Relaxed structures from a DFT study of CHOH adsorbed on Co/Si-terminated CoSi2(110)

They can include metastable forms and reference structures, such as a clean host or a free molecule. Learned potentials proposed many of the starting structures, and made any amorphous part.

A slab (CCo30H2OSi60), relaxed in rev-vdW-DF2 with the first 54 atoms held:
94
Lattice="11.3475 0 0 -3.7825 10.6985 0 0 0 22.5" pbc="T T F"
Co 0 0 6
Si 6.935 0.446 6
Si 9.456 1.337 6
Co 5.043 1.783 6
Si 0.63 2.229 6
Si 3.152 3.12 6
Co -1.261 3.566 6
Si 5.674 4.012 6
Si 8.195 4.904 6
Co 3.783 5.349 6
Si -0.63 5.795 6
Si 1.891 6.687 6
Co -2.522 7.132 6
Si 4.413 7.578 6
Si 6.935 8.47 6
Co 2.522 8.915 6
Si -1.891 9.361 6
Si 0.63 10.253 6
Si 1.261 0.446 7.891
Co 8.195 0.892 7.891
Si 3.783 1.337 7.891
Si 6.304 2.229 7.891
Co 1.891 2.675 7.891
Si 8.826 3.12 7.891
Si 0 4.012 7.891
Co 6.935 4.458 7.891
Si 2.522 4.904 7.891
Si 5.043 5.795 7.891
Co 0.63 6.241 7.891
Si 7.565 6.687 7.891
Si -1.261 7.578 7.891
Co 5.674 8.024 7.891
Si 1.261 8.47 7.891
Si 3.782 9.361 7.891
Co -0.63 9.807 7.891
Si 6.304 10.253 7.891
Co 0 0 9.783
Si 6.935 0.446 9.783
Si 9.456 1.337 9.783
Co 5.043 1.783 9.783
Si 0.63 2.229 9.783
Si 3.152 3.12 9.783
Co -1.261 3.566 9.783
Si 5.674 4.012 9.783
Si 8.195 4.904 9.783
Co 3.783 5.349 9.783
Si -0.63 5.795 9.783
Si 1.891 6.687 9.783
Co -2.522 7.132 9.783
Si 4.413 7.578 9.783
Si 6.935 8.47 9.783
Co 2.522 8.915 9.783
Si -1.891 9.361 9.783
Si 0.63 10.253 9.783
Co 8.193 0.896 11.613
Co 1.895 2.681 11.646
Co 6.938 4.448 11.616
Si 1.253 0.454 11.677
Si 3.795 1.343 11.693
Si 6.296 2.221 11.702
Si 8.836 3.12 11.701
Si -0.012 4.006 11.69
Si 2.53 4.906 11.68
Si 5.047 5.791 11.705
Co 0.642 6.24 11.671
Si 7.568 6.68 11.708
Si -1.261 7.582 11.679
Co 5.677 8.014 11.666
Si 1.253 8.476 11.676
Si 3.782 9.365 11.71
Co -0.649 9.813 11.656
Si 6.3 10.252 11.708
Co 0.017 0.065 13.533
Si 0.63 2.263 13.528
Si 3.16 3.095 13.53
Si 5.715 4.023 13.539
Si 8.159 4.886 13.54
Co 3.767 5.297 13.539
Si -0.639 5.765 13.51
Si 1.947 6.713 13.547
Co -2.473 7.108 13.54
Co 2.462 8.955 13.536
Si 0.607 10.275 13.522
Si 6.985 0.465 13.552
Si 9.403 1.313 13.553
Co 5.05 1.78 13.579
Co 10.08 3.559 13.577
Si 4.379 7.587 13.559
Si 6.956 8.501 13.56
Si -1.936 9.356 13.558
C 5.668 8.037 14.979
H 5.994 7.117 15.488
H 5.038 9.801 15.511
O 5.337 8.975 15.952

A slab (CCo30H2OSi60), relaxed in rev-vdW-DF2 with the first 54 atoms held:
94
Lattice="11.3475 0 0 -3.7825 10.6985 0 0 0 22.5" pbc="T T F"
Co 0 0 6
Si 6.935 0.446 6
Si 9.456 1.337 6
Co 5.043 1.783 6
Si 0.63 2.229 6
Si 3.152 3.12 6
Co -1.261 3.566 6
Si 5.674 4.012 6
Si 8.195 4.904 6
Co 3.783 5.349 6
Si -0.63 5.795 6
Si 1.891 6.687 6
Co -2.522 7.132 6
Si 4.413 7.578 6
Si 6.935 8.47 6
Co 2.522 8.915 6
Si -1.891 9.361 6
Si 0.63 10.253 6
Si 1.261 0.446 7.891
Co 8.195 0.892 7.891
Si 3.783 1.337 7.891
Si 6.304 2.229 7.891
Co 1.891 2.675 7.891
Si 8.826 3.12 7.891
Si 0 4.012 7.891
Co 6.935 4.458 7.891
Si 2.522 4.904 7.891
Si 5.043 5.795 7.891
Co 0.63 6.241 7.891
Si 7.565 6.687 7.891
Si -1.261 7.578 7.891
Co 5.674 8.024 7.891
Si 1.261 8.47 7.891
Si 3.782 9.361 7.891
Co -0.63 9.807 7.891
Si 6.304 10.253 7.891
Co 0 0 9.783
Si 6.935 0.446 9.783
Si 9.456 1.337 9.783
Co 5.043 1.783 9.783
Si 0.63 2.229 9.783
Si 3.152 3.12 9.783
Co -1.261 3.566 9.783
Si 5.674 4.012 9.783
Si 8.195 4.904 9.783
Co 3.783 5.349 9.783
Si -0.63 5.795 9.783
Si 1.891 6.687 9.783
Co -2.522 7.132 9.783
Si 4.413 7.578 9.783
Si 6.935 8.47 9.783
Co 2.522 8.915 9.783
Si -1.891 9.361 9.783
Si 0.63 10.253 9.783
Co 1.864 2.682 11.635
Co 0.63 6.25 11.61
Co -0.615 9.811 11.604
Si 1.274 0.448 11.673
Co 8.227 0.905 11.74
Si 3.773 1.35 11.687
Si 6.289 2.22 11.685
Si 8.854 3.121 11.719
Si -0.017 4.025 11.704
Co 6.935 4.45 11.695
Si 2.516 4.905 11.688
Si 5.019 5.786 11.698
Si 7.573 6.71 11.675
Si -1.264 7.585 11.693
Co 5.661 8.006 11.656
Si 1.269 8.469 11.696
Si 3.771 9.354 11.689
Si 6.323 10.223 11.667
Si 8.245 5.009 13.446
Si 6.838 0.398 13.466
Si 5.569 3.99 13.478
Si 4.385 7.571 13.515
Si 6.959 8.479 13.514
Si -1.827 9.391 13.537
Co -3.733 10.677 13.511
Si 9.508 1.257 13.625
Co 5.014 1.774 13.568
Si 0.626 2.229 13.558
Si 3.08 3.102 13.559
Co 10.041 3.646 13.646
Co 3.743 5.348 13.569
Si -0.577 5.826 13.551
Si 1.821 6.656 13.554
Co -2.51 7.166 13.569
Co 2.499 8.892 13.57
Si 0.573 10.226 13.555
C 9.222 2.388 15.089
H 7.272 2.55 15.086
O 8.033 2.717 15.694
H 10.001 2.335 15.864

A slab (CCo30H2OSi60), relaxed in rev-vdW-DF2 with the first 54 atoms held:
94
Lattice="11.3475 0 0 -3.7825 10.6985 0 0 0 22.5" pbc="T T F"
Co 0 0 6
Si 6.935 0.446 6
Si 9.456 1.337 6
Co 5.043 1.783 6
Si 0.63 2.229 6
Si 3.152 3.12 6
Co -1.261 3.566 6
Si 5.674 4.012 6
Si 8.195 4.904 6
Co 3.783 5.349 6
Si -0.63 5.795 6
Si 1.891 6.687 6
Co -2.522 7.132 6
Si 4.413 7.578 6
Si 6.935 8.47 6
Co 2.522 8.915 6
Si -1.891 9.361 6
Si 0.63 10.253 6
Si 1.261 0.446 7.891
Co 8.195 0.892 7.891
Si 3.783 1.337 7.891
Si 6.304 2.229 7.891
Co 1.891 2.675 7.891
Si 8.826 3.12 7.891
Si 0 4.012 7.891
Co 6.935 4.458 7.891
Si 2.522 4.904 7.891
Si 5.043 5.795 7.891
Co 0.63 6.241 7.891
Si 7.565 6.687 7.891
Si -1.261 7.578 7.891
Co 5.674 8.024 7.891
Si 1.261 8.47 7.891
Si 3.782 9.361 7.891
Co -0.63 9.807 7.891
Si 6.304 10.253 7.891
Co 0 0 9.783
Si 6.935 0.446 9.783
Si 9.456 1.337 9.783
Co 5.043 1.783 9.783
Si 0.63 2.229 9.783
Si 3.152 3.12 9.783
Co -1.261 3.566 9.783
Si 5.674 4.012 9.783
Si 8.195 4.904 9.783
Co 3.783 5.349 9.783
Si -0.63 5.795 9.783
Si 1.891 6.687 9.783
Co -2.522 7.132 9.783
Si 4.413 7.578 9.783
Si 6.935 8.47 9.783
Co 2.522 8.915 9.783
Si -1.891 9.361 9.783
Si 0.63 10.253 9.783
Co 1.879 2.672 11.603
Co 6.945 4.462 11.617
Co 0.633 6.229 11.617
Co -0.611 9.831 11.64
Si 1.255 0.445 11.69
Co 8.158 0.897 11.73
Si 3.795 1.366 11.717
Si 6.277 2.247 11.72
Si 8.837 3.142 11.702
Si -0.009 4.006 11.697
Si 2.537 4.898 11.702
Si 5.036 5.781 11.688
Si 7.601 6.685 11.71
Si -1.252 7.59 11.689
Co 5.686 8.01 11.669
Si 1.25 8.461 11.669
Si 3.79 9.335 11.663
Si 6.306 10.253 11.685
Si 9.543 1.366 13.467
Si -0.568 5.822 13.548
Si 1.887 6.653 13.545
Si 4.35 7.547 13.511
Si 6.984 8.486 13.493
Co 2.491 8.891 13.505
Co 0.021 0.003 13.561
Si 6.912 0.384 13.6
Co 5.023 1.959 13.646
Si 0.684 2.258 13.575
Si 3.034 3.099 13.555
Co -1.24 3.59 13.571
Si 5.779 4.141 13.57
Si 8.183 4.906 13.561
Co 3.803 5.298 13.582
Co -2.477 7.145 13.574
Si -1.83 9.385 13.556
Si 0.629 10.303 13.551
C 6.539 1.572 15.005
H 7.256 2.372 15.231
H 5.302 0.453 15.976
O 5.877 1.23 16.159

A slab (CCo30H2OSi60), relaxed in rev-vdW-DF2 with the first 54 atoms held:
94
Lattice="11.3475 0 0 -3.7825 10.6985 0 0 0 22.5" pbc="T T F"
Co 0 0 6
Si 6.935 0.446 6
Si 9.456 1.337 6
Co 5.043 1.783 6
Si 0.63 2.229 6
Si 3.152 3.12 6
Co -1.261 3.566 6
Si 5.674 4.012 6
Si 8.195 4.904 6
Co 3.783 5.349 6
Si -0.63 5.795 6
Si 1.891 6.687 6
Co -2.522 7.132 6
Si 4.413 7.578 6
Si 6.935 8.47 6
Co 2.522 8.915 6
Si -1.891 9.361 6
Si 0.63 10.253 6
Si 1.261 0.446 7.891
Co 8.195 0.892 7.891
Si 3.783 1.337 7.891
Si 6.304 2.229 7.891
Co 1.891 2.675 7.891
Si 8.826 3.12 7.891
Si 0 4.012 7.891
Co 6.935 4.458 7.891
Si 2.522 4.904 7.891
Si 5.043 5.795 7.891
Co 0.63 6.241 7.891
Si 7.565 6.687 7.891
Si -1.261 7.578 7.891
Co 5.674 8.024 7.891
Si 1.261 8.47 7.891
Si 3.782 9.361 7.891
Co -0.63 9.807 7.891
Si 6.304 10.253 7.891
Co 0 0 9.783
Si 6.935 0.446 9.783
Si 9.456 1.337 9.783
Co 5.043 1.783 9.783
Si 0.63 2.229 9.783
Si 3.152 3.12 9.783
Co -1.261 3.566 9.783
Si 5.674 4.012 9.783
Si 8.195 4.904 9.783
Co 3.783 5.349 9.783
Si -0.63 5.795 9.783
Si 1.891 6.687 9.783
Co -2.522 7.132 9.783
Si 4.413 7.578 9.783
Si 6.935 8.47 9.783
Co 2.522 8.915 9.783
Si -1.891 9.361 9.783
Si 0.63 10.253 9.783
Co 8.193 0.894 11.626
Co 1.892 2.682 11.64
Co 6.937 4.449 11.617
Si 1.256 0.457 11.672
Si 3.793 1.346 11.693
Si 6.293 2.224 11.704
Si 8.836 3.124 11.702
Si -0.013 4.008 11.692
Si 2.529 4.905 11.677
Si 5.045 5.793 11.709
Co 0.643 6.239 11.661
Si 7.57 6.679 11.711
Si -1.256 7.582 11.676
Co 5.68 8.015 11.662
Si 1.25 8.474 11.67
Si 3.783 9.36 11.712
Co -0.65 9.815 11.656
Si 6.302 10.249 11.71
Co 0.033 0.066 13.526
Si 6.955 0.456 13.537
Si 9.431 1.328 13.534
Si 0.635 2.267 13.535
Si 3.144 3.094 13.535
Si 5.713 4.03 13.54
Si 8.161 4.889 13.538
Co 3.759 5.293 13.535
Si -0.616 5.773 13.519
Co -2.461 7.105 13.535
Co 2.45 8.943 13.528
Si 0.609 10.279 13.523
Co 5.042 1.789 13.581
Co 10.083 3.569 13.581
Si 1.938 6.7 13.556
Si 4.377 7.588 13.56
Si 6.967 8.504 13.554
Si -1.928 9.348 13.564
C 5.702 8.044 14.949
H 6.018 7.121 15.469
O 5.402 9.103 15.835
H 4.912 8.749 16.598

A slab (CCo30H2OSi60), relaxed in rev-vdW-DF2 with the first 54 atoms held:
94
Lattice="11.3475 0 0 -3.7825 10.6985 0 0 0 22.5" pbc="T T F"
Co 0 0 6
Si 6.935 0.446 6
Si 9.456 1.337 6
Co 5.043 1.783 6
Si 0.63 2.229 6
Si 3.152 3.12 6
Co -1.261 3.566 6
Si 5.674 4.012 6
Si 8.195 4.904 6
Co 3.783 5.349 6
Si -0.63 5.795 6
Si 1.891 6.687 6
Co -2.522 7.132 6
Si 4.413 7.578 6
Si 6.935 8.47 6
Co 2.522 8.915 6
Si -1.891 9.361 6
Si 0.63 10.253 6
Si 1.261 0.446 7.891
Co 8.195 0.892 7.891
Si 3.783 1.337 7.891
Si 6.304 2.229 7.891
Co 1.891 2.675 7.891
Si 8.826 3.12 7.891
Si 0 4.012 7.891
Co 6.935 4.458 7.891
Si 2.522 4.904 7.891
Si 5.043 5.795 7.891
Co 0.63 6.241 7.891
Si 7.565 6.687 7.891
Si -1.261 7.578 7.891
Co 5.674 8.024 7.891
Si 1.261 8.47 7.891
Si 3.782 9.361 7.891
Co -0.63 9.807 7.891
Si 6.304 10.253 7.891
Co 0 0 9.783
Si 6.935 0.446 9.783
Si 9.456 1.337 9.783
Co 5.043 1.783 9.783
Si 0.63 2.229 9.783
Si 3.152 3.12 9.783
Co -1.261 3.566 9.783
Si 5.674 4.012 9.783
Si 8.195 4.904 9.783
Co 3.783 5.349 9.783
Si -0.63 5.795 9.783
Si 1.891 6.687 9.783
Co -2.522 7.132 9.783
Si 4.413 7.578 9.783
Si 6.935 8.47 9.783
Co 2.522 8.915 9.783
Si -1.891 9.361 9.783
Si 0.63 10.253 9.783
Co 8.189 0.849 11.589
Si 8.785 3.087 11.639
Co 6.939 4.472 11.618
Co 5.679 8.038 11.617
Si 1.256 0.447 11.679
Si 3.805 1.334 11.68
Si 6.323 2.23 11.675
Co 1.895 2.694 11.734
Si -0.06 3.987 11.723
Si 2.543 4.927 11.687
Si 5.05 5.806 11.692
Co 0.592 6.204 11.741
Si 7.565 6.694 11.688
Si -1.275 7.604 11.672
Si 1.268 8.457 11.691
Si 3.772 9.341 11.698
Co -0.624 9.818 11.67
Si 6.327 10.269 11.707
Si 3.361 3.161 13.401
Co 5.115 1.776 13.538
Si 1.974 6.707 13.486
Co -2.529 7.151 13.531
Si 6.93 8.501 13.525
Si -1.946 9.377 13.54
Si 0.688 10.263 13.498
Co 0.007 0.078 13.587
Si 7.011 0.442 13.557
Si 9.347 1.28 13.557
Si 0.61 2.296 13.56
Co 9.942 3.444 13.577
Si 5.769 4.044 13.576
Si 8.154 4.936 13.575
Co 3.82 5.371 13.584
Si -0.661 5.834 13.647
Si 4.494 7.613 13.551
Co 2.544 8.907 13.572
H 1.709 4.32 14.844
C -0.37 4.443 14.888
O 0.911 3.724 15.004
H -0.82 4.524 15.886
